Relaxed structures: F-43m AlAs(110) on P-3m1 HfS2(0001)

5 cells of AlAs(110) on 10 of HfS2(0001), with [1-1-1] along [5-4-10]; the film is strained by +5.0% and −4.3% in the plane and −0.9% along its normal. The learned potential PET-MAD placed the film on the substrate, for up to three pairs of terminations. DFT then relaxed up to 6 Å on each side of the interface, with the rest of the substrate held and the rest of the film rigid, and the same atoms of each slab alone.

The strained slab of F-43m AlAs(110) alone (45 Al and 45 As atoms), relaxed in r2SCAN+rVV10:
90
Lattice="-1.8149 9.4306 0 -10.8895 -6.287 0 0 0 30.24" pbc="T T F"
As -9.496 -4.648 6.999
As -5.505 -0.248 6.998
As -8.407 2.269 6.997
As -1.51 4.155 6.997
As -4.415 6.668 6.997
Al -4.859 -2.425 7.701
Al -7.763 0.092 7.703
Al -0.866 1.977 7.703
Al -10.668 2.606 7.704
Al -3.769 4.491 7.703
Al -8.604 -3.712 9.082
Al -11.509 -1.197 9.082
Al -4.613 0.689 9.082
Al -7.517 3.204 9.082
Al -3.525 7.604 9.082
As -9.054 -1.32 9.188
As -2.158 0.564 9.188
As -11.959 1.194 9.189
As -5.061 3.08 9.189
As -7.963 5.595 9.188
As -9.578 -4.754 11.137
As -5.584 -0.353 11.138
As -8.488 2.163 11.137
As -1.591 4.048 11.137
As -4.495 6.562 11.137
Al -5.142 -2.752 11.174
Al -8.047 -0.236 11.173
Al -1.15 1.648 11.172
Al -10.95 2.278 11.173
Al -4.053 4.163 11.173
Al -8.601 -3.703 13.136
As -9.052 -1.312 13.136
Al -11.505 -1.188 13.136
As -2.155 0.574 13.136
Al -4.608 0.698 13.136
As -11.956 1.203 13.136
As -5.059 3.089 13.136
Al -7.512 3.213 13.136
As -7.963 5.604 13.136
Al -3.519 7.614 13.136
As -9.597 -4.769 15.121
Al -5.153 -2.76 15.121
As -5.604 -0.368 15.121
Al -8.057 -0.245 15.121
Al -1.16 1.641 15.121
As -8.508 2.146 15.121
Al -10.96 2.27 15.121
As -1.611 4.032 15.121
Al -4.064 4.156 15.121
As -4.515 6.547 15.121
Al -8.601 -3.703 17.106
As -9.052 -1.312 17.106
Al -11.505 -1.188 17.106
As -2.155 0.574 17.106
Al -4.608 0.698 17.106
As -11.956 1.203 17.106
As -5.059 3.089 17.106
Al -7.512 3.213 17.106
As -7.963 5.604 17.106
Al -3.519 7.614 17.106
As -9.576 -4.752 19.105
Al -5.14 -2.75 19.069
As -5.583 -0.351 19.105
Al -8.044 -0.235 19.069
Al -1.148 1.651 19.069
As -8.487 2.164 19.105
Al -10.948 2.28 19.069
As -1.591 4.05 19.105
Al -4.051 4.166 19.069
As -4.495 6.565 19.105
As -9.053 -1.319 21.052
As -2.156 0.567 21.052
As -11.957 1.196 21.052
As -5.06 3.082 21.052
As -7.964 5.597 21.052
Al -8.605 -3.71 21.159
Al -11.508 -1.195 21.159
Al -4.612 0.691 21.159
Al -7.516 3.205 21.159
Al -3.523 7.606 21.159
Al -4.859 -2.423 22.538
Al -7.763 0.092 22.538
Al -0.866 1.978 22.538
Al -10.667 2.607 22.538
Al -3.77 4.493 22.538
As -9.496 -4.647 23.243
As -5.504 -0.246 23.243
As -8.407 2.269 23.243
As -1.511 4.155 23.243
As -4.415 6.67 23.243
